Relaxed surfaces of BiGa5As3Ge (Cm)

Miller indices refer to the conventional cell with roughly a = 20.9 Å, b = 4.1 Å, c = 6.0 Å, beta = 106.7°. A slab's termination, or an adsorbate's site, needn't be the most stable one. Unless it was free, the lattice is the bulk crystal's, which may come from another functional.

A (100) slab (6 As, 2 Bi, 10 Ga and 2 Ge atoms), relaxed in r2SCAN with the first 8 atoms held:
20
Lattice="3.9563 0 0 0 5.9644 0 0 0 33.0012" pbc="T T F"
Ga 0 1.53 13.118
As 1.978 2.986 13.263
Bi 0 0.061 15.417
Ga 1.978 4.129 15.428
As 1.978 2.956 17.573
Ga 0 1.499 17.75
Ga 1.978 4.447 19.565
Ge 0 0.002 19.662
As 0 0.099 7.056
Ga 1.978 4.838 7.73
Ga 0 1.389 9.138
Ge 1.978 2.97 9.288
As 0 0.003 11.226
Ga 1.978 4.482 11.25
Ga 0 1.509 21.573
As 1.978 2.992 21.603
As 0 5.921 23.544
Ga 1.978 4.442 23.603
Ga 0 1.659 25.197
Bi 1.978 3.219 26.114

A (100) slab (6 As, 2 Bi, 10 Ga and 2 Ge atoms), relaxed in r2SCAN with the first 9 atoms held:
20
Lattice="3.9563 0 0 0 5.9644 0 0 0 32.9921" pbc="T T F"
Ge 1.978 2.994 11.476
Ga 1.978 4.485 13.42
As 0 5.961 13.371
Ga 0 1.53 15.274
As 1.978 2.986 15.419
Bi 0 0.061 17.573
Ga 1.978 4.129 17.584
As 1.978 2.956 19.729
Ga 0 1.499 19.906
Bi 1.978 3.233 6.876
Ga 0 1.673 7.835
Ga 1.978 4.388 9.443
As 0 5.895 9.461
Ga 0 1.46 11.415
Ga 1.978 4.418 21.745
Ge 0 0.022 21.828
As 1.978 2.92 23.733
Ga 0 1.424 23.867
Ga 1.978 4.852 25.237
As 0 0.073 25.956

A (010) slab (18 As, 6 Bi, 30 Ga and 6 Ge atoms), relaxed in r2SCAN with the first 20 atoms held:
60
Lattice="5.9644 0 0 -0.0195 20.6859 0 0 0 24.3507" pbc="T T F"
Ga 1.519 2.308 11.186
Ge 0.022 4.22 11.186
Ga 1.513 6.165 11.186
As 0.014 8.164 11.186
Ga 1.157 10.329 11.186
As 5.948 12.474 11.186
Ga 1.475 14.466 11.186
As -0.003 16.459 11.186
Ga 1.53 18.362 11.186
Bi 0.061 20.661 11.186
As 2.976 2.131 13.164
Ga 4.467 4.123 13.164
As 2.989 6.116 13.164
Ga 4.522 8.019 13.164
Bi 3.053 10.318 13.164
Ga 4.491 12.651 13.164
Ge 2.994 14.563 13.164
Ga 4.485 16.508 13.164
As 2.986 18.507 13.164
Ga 4.129 20.672 13.164
Bi 5.798 20.558 6.598
As 5.782 8.26 6.949
As 5.812 12.494 6.986
As 5.848 16.416 7.031
Ga 0.919 10.383 7.49
Ga 1.141 18.377 7.627
Ga 1.155 1.984 7.672
Ge 0.095 4.195 7.709
Ga 1.142 6.416 7.723
Ga 1.15 14.44 7.712
Ga 4.396 20.593 9.011
Ga 4.604 8.132 9.135
Bi 3.014 10.35 9.136
Ga 4.564 12.615 9.114
Ga 4.514 16.485 9.121
As 3.007 1.978 9.238
Ga 4.25 4.101 9.242
As 3.023 6.235 9.236
As 3.02 18.51 9.179
Ge 3.036 14.52 9.258
Ge 0.064 4.177 15.093
As 0.016 12.321 15.112
Ga 1.258 14.444 15.109
As 0.031 16.578 15.115
Bi 0.042 0.007 15.215
Ga 1.591 2.272 15.237
Ga 1.542 6.142 15.23
As 0.047 8.167 15.172
Ga 1.612 18.475 15.215
Ga 1.423 10.25 15.34
Ga 4.142 4.097 16.639
Ge 3.067 14.538 16.642
Ga 4.114 16.759 16.627
Ga 4.133 8.034 16.724
Ga 4.127 12.327 16.679
Ga 3.911 0.04 16.861
As 2.875 6.073 17.32
As 2.839 2.151 17.364
As 2.79 18.603 17.402
Bi 2.826 10.215 17.753
